Relaxed structures: P63/mmc Tc(0001) on Pmn21 Ag3PS4(010)

14 cells of Tc(0001) on 2 of Ag3PS4(010), with [5-4-10] along [100]; the film is strained by +4.5% and +3.6% in the plane and −2.4% along its normal. The learned potential PET-MAD placed the film on the substrate, for up to three pairs of terminations. DFT then relaxed up to 6 Å on each side of the interface, with the rest of the substrate held and the rest of the film rigid, and the same atoms of each slab alone.

The interface (Ag48P16S64Tc84), relaxed in r2SCAN+rVV10:
212
Lattice="0 7.5571 0 -12.9774 0 0 0 0 51.2" pbc="T T F"
S -6.92 2.116 6.528
S -0.432 2.116 6.528
S -6.921 5.45 6.535
S -0.432 5.45 6.535
Ag -9.123 1.743 7.506
Ag -2.635 1.743 7.506
Ag -9.127 5.804 7.517
Ag -2.638 5.804 7.517
P -12.803 3.782 7.57
S -10.75 3.775 7.57
P -6.315 3.782 7.57
S -4.261 3.775 7.57
Ag -6.659 0.006 7.989
Ag -0.17 0.006 7.989
S -10.489 0 8.579
S -4 0 8.579
S -7.201 3.778 9.464
S -0.712 3.778 9.464
Ag -9.858 3.776 9.965
Ag -3.369 3.776 9.965
P -9.559 0 10.425
P -3.07 0 10.425
S -7.51 7.554 10.403
S -1.022 7.554 10.403
Ag -12.65 2.185 11.076
Ag -6.161 2.185 11.076
Ag -12.65 5.371 11.077
Ag -6.161 5.371 11.077
S -10.201 1.675 11.434
S -3.712 1.675 11.434
S -10.201 5.882 11.434
S -3.712 5.882 11.434
S -6.957 2.103 13.563
S -0.468 2.103 13.563
S -6.957 5.454 13.563
S -0.468 5.454 13.563
Ag -9.396 1.687 13.881
Ag -2.907 1.687 13.881
Ag -9.396 5.87 13.881
Ag -2.907 5.87 13.881
P -12.811 3.778 14.587
S -10.771 3.778 14.605
P -6.322 3.778 14.587
S -4.282 3.778 14.605
Ag -6.51 0 14.923
Ag -0.021 0 14.923
S -10.432 0 15.402
S -3.943 0 15.402
S -7.188 3.778 16.449
S -0.699 3.778 16.449
Ag -9.754 3.778 16.928
Ag -3.265 3.778 16.928
S -7.527 0 17.247
S -1.038 0 17.247
P -9.566 0 17.264
P -3.078 0 17.264
Ag -12.64 2.092 17.971
Ag -6.152 2.092 17.971
Ag -12.64 5.465 17.971
Ag -6.152 5.465 17.971
S -10.201 1.675 18.289
S -3.712 1.675 18.289
S -10.201 5.882 18.289
S -3.712 5.882 18.289
S -6.957 2.103 20.417
S -0.468 2.103 20.417
S -6.957 5.454 20.417
S -0.468 5.454 20.417
Ag -9.396 1.687 20.735
Ag -2.907 1.687 20.735
Ag -9.396 5.87 20.735
Ag -2.907 5.87 20.735
P -12.811 3.778 21.442
P -6.322 3.778 21.442
S -10.771 3.778 21.459
S -4.282 3.778 21.459
Ag -6.51 0 21.778
Ag -0.021 0 21.778
S -10.432 0 22.257
S -3.943 0 22.257
S -7.188 3.778 23.304
S -0.699 3.778 23.304
Ag -9.754 3.778 23.783
Ag -3.265 3.778 23.783
P -9.566 0 24.119
S -7.527 0 24.102
P -3.078 0 24.119
S -1.038 0 24.102
Ag -12.64 2.092 24.825
Ag -6.152 2.092 24.825
Ag -12.64 5.465 24.825
Ag -6.152 5.465 24.825
S -10.201 1.675 25.144
S -3.712 1.675 25.144
S -10.201 5.882 25.144
S -3.712 5.882 25.144
S -6.957 2.103 27.272
S -0.468 2.103 27.272
S -6.957 5.454 27.272
S -0.468 5.454 27.272
Ag -3.074 1.328 27.502
Ag -9.736 1.432 27.62
Ag -9.545 5.879 27.617
Ag -3.053 5.986 27.638
Ag -12.276 0.022 28.195
Ag -5.819 0.006 28.17
P -6.205 3.784 28.209
P -12.755 3.769 28.292
S -4.207 3.79 28.43
S -10.779 3.736 28.648
S -3.712 0.006 29.532
S -10.161 7.376 29.476
S -7.296 3.7 29.994
Ag -8.16 1.159 30.089
Ag -2.602 2.187 30.14
S -0.827 3.929 30.116
Ag -1.38 6.617 30.075
Ag -6.029 2.56 31.768
Ag -12.088 3.688 31.842
Ag -7.034 5.382 31.771
S -2.857 5.189 32.408
P -0.917 7.448 32.375
P -8.046 0.332 32.469
S -11.151 1.039 32.491
S -10.192 5.724 32.545
S -3.353 2.132 32.598
S -9.01 3.127 32.564
S -5.234 7.307 32.576
Tc -9.741 7.442 34.028
Tc -2.111 0.919 34.147
Tc -5.024 1.511 34.129
Tc -7.715 2.002 34.103
Tc -10.692 2.619 34.109
Tc -8.707 4.76 34.129
Tc -1.32 5.848 34.064
Tc -12.537 0.423 34.234
Tc -3.125 3.768 34.204
Tc -11.666 5.209 34.23
Tc -4.004 6.211 34.177
Tc -6.862 6.812 34.168
Tc -0.409 3.141 34.333
Tc -5.956 4.166 34.291
Tc -8.124 0.425 36.19
Tc -9.056 3.103 36.188
Tc -9.984 5.802 36.227
Tc -2.564 6.93 36.201
Tc -10.877 1.002 36.252
Tc -0.685 1.56 36.288
Tc -3.486 2.037 36.309
Tc -6.278 2.597 36.261
Tc -11.78 3.676 36.296
Tc -1.583 4.25 36.272
Tc -4.459 4.721 36.256
Tc -7.203 5.228 36.281
Tc -12.74 6.398 36.286
Tc -5.334 7.445 36.279
Tc -12.377 0.412 38.422
Tc -2.218 0.922 38.412
Tc -4.995 1.494 38.389
Tc -7.797 2.039 38.402
Tc -10.552 2.56 38.417
Tc -0.375 3.104 38.44
Tc -3.16 3.619 38.413
Tc -8.725 4.718 38.399
Tc -11.495 5.284 38.432
Tc -4.082 6.362 38.418
Tc -6.86 6.91 38.395
Tc -9.601 7.405 38.381
Tc -5.94 4.204 38.451
Tc -1.303 5.814 38.456
Tc -8.105 0.439 40.488
Tc -10.886 0.979 40.488
Tc -0.69 1.519 40.488
Tc -3.47 2.058 40.488
Tc -6.251 2.598 40.488
Tc -9.032 3.138 40.488
Tc -11.813 3.678 40.488
Tc -1.617 4.218 40.488
Tc -4.397 4.757 40.488
Tc -7.178 5.297 40.488
Tc -9.959 5.837 40.488
Tc -12.74 6.377 40.488
Tc -2.543 6.917 40.488
Tc -5.324 7.456 40.488
Tc -12.44 0.438 42.639
Tc -2.244 0.978 42.639
Tc -5.024 1.517 42.639
Tc -7.805 2.057 42.639
Tc -10.586 2.597 42.639
Tc -0.39 3.137 42.639
Tc -3.171 3.676 42.639
Tc -5.951 4.216 42.639
Tc -8.732 4.756 42.639
Tc -11.513 5.296 42.639
Tc -1.317 5.836 42.639
Tc -4.098 6.375 42.639
Tc -6.878 6.915 42.639
Tc -9.659 7.455 42.639
Tc -8.109 0.446 44.644
Tc -10.89 0.986 44.644
Tc -0.693 1.526 44.644
Tc -3.474 2.065 44.644
Tc -6.255 2.605 44.644
Tc -9.036 3.145 44.644
Tc -11.817 3.685 44.644
Tc -1.62 4.225 44.644
Tc -4.401 4.764 44.644
Tc -7.182 5.304 44.644
Tc -9.963 5.844 44.644
Tc -12.744 6.384 44.644
Tc -2.547 6.924 44.644
Tc -5.328 7.463 44.644

The strained slab of P63/mmc Tc(0001) alone (Tc84), relaxed in r2SCAN+rVV10:
84
Lattice="0 7.5571 0 -12.9774 0 0 0 0 24" pbc="T T F"
Tc -12.444 0.447 6.794
Tc -2.234 1.001 6.795
Tc -5.028 1.527 6.794
Tc -7.796 2.081 6.795
Tc -10.59 2.606 6.794
Tc -0.38 3.16 6.795
Tc -3.175 3.686 6.794
Tc -5.942 4.24 6.795
Tc -8.736 4.766 6.794
Tc -11.504 5.319 6.795
Tc -1.32 5.845 6.794
Tc -4.088 6.399 6.795
Tc -6.882 6.925 6.794
Tc -9.65 7.478 6.795
Tc -8.106 0.482 8.775
Tc -10.888 1.021 8.774
Tc -0.69 1.562 8.775
Tc -3.472 2.101 8.774
Tc -6.252 2.642 8.775
Tc -9.034 3.18 8.774
Tc -11.814 3.721 8.775
Tc -1.618 4.26 8.774
Tc -4.398 4.801 8.775
Tc -7.18 5.34 8.774
Tc -9.96 5.88 8.775
Tc -12.742 6.419 8.774
Tc -2.544 6.96 8.775
Tc -5.327 7.499 8.774
Tc -12.438 0.411 10.994
Tc -2.241 0.952 10.994
Tc -5.022 1.491 10.994
Tc -7.803 2.032 10.994
Tc -10.583 2.57 10.994
Tc -0.387 3.112 10.994
Tc -3.168 3.65 10.994
Tc -5.949 4.191 10.994
Tc -8.73 4.73 10.994
Tc -11.51 5.271 10.994
Tc -1.314 5.809 10.994
Tc -4.094 6.35 10.994
Tc -6.875 6.889 10.994
Tc -9.656 7.43 10.994
Tc -8.116 0.45 13.05
Tc -10.897 0.99 13.05
Tc -0.7 1.53 13.05
Tc -3.481 2.069 13.05
Tc -6.262 2.609 13.05
Tc -9.043 3.149 13.05
Tc -11.823 3.689 13.05
Tc -1.627 4.228 13.05
Tc -4.408 4.768 13.05
Tc -7.189 5.308 13.05
Tc -9.97 5.848 13.05
Tc -12.751 6.388 13.05
Tc -2.554 6.927 13.05
Tc -5.335 7.467 13.05
Tc -12.451 0.449 15.202
Tc -2.254 0.988 15.202
Tc -5.035 1.528 15.202
Tc -7.816 2.068 15.202
Tc -10.597 2.608 15.202
Tc -0.4 3.147 15.202
Tc -3.181 3.687 15.202
Tc -5.962 4.227 15.202
Tc -8.743 4.767 15.202
Tc -11.524 5.307 15.202
Tc -1.327 5.846 15.202
Tc -4.108 6.386 15.202
Tc -6.889 6.926 15.202
Tc -9.67 7.466 15.202
Tc -8.119 0.457 17.207
Tc -10.9 0.997 17.207
Tc -0.704 1.537 17.207
Tc -3.485 2.076 17.207
Tc -6.265 2.616 17.207
Tc -9.046 3.156 17.207
Tc -11.827 3.696 17.207
Tc -1.631 4.236 17.207
Tc -4.412 4.775 17.207
Tc -7.192 5.315 17.207
Tc -9.973 5.855 17.207
Tc -12.754 6.395 17.207
Tc -2.558 6.934 17.207
Tc -5.338 7.474 17.207
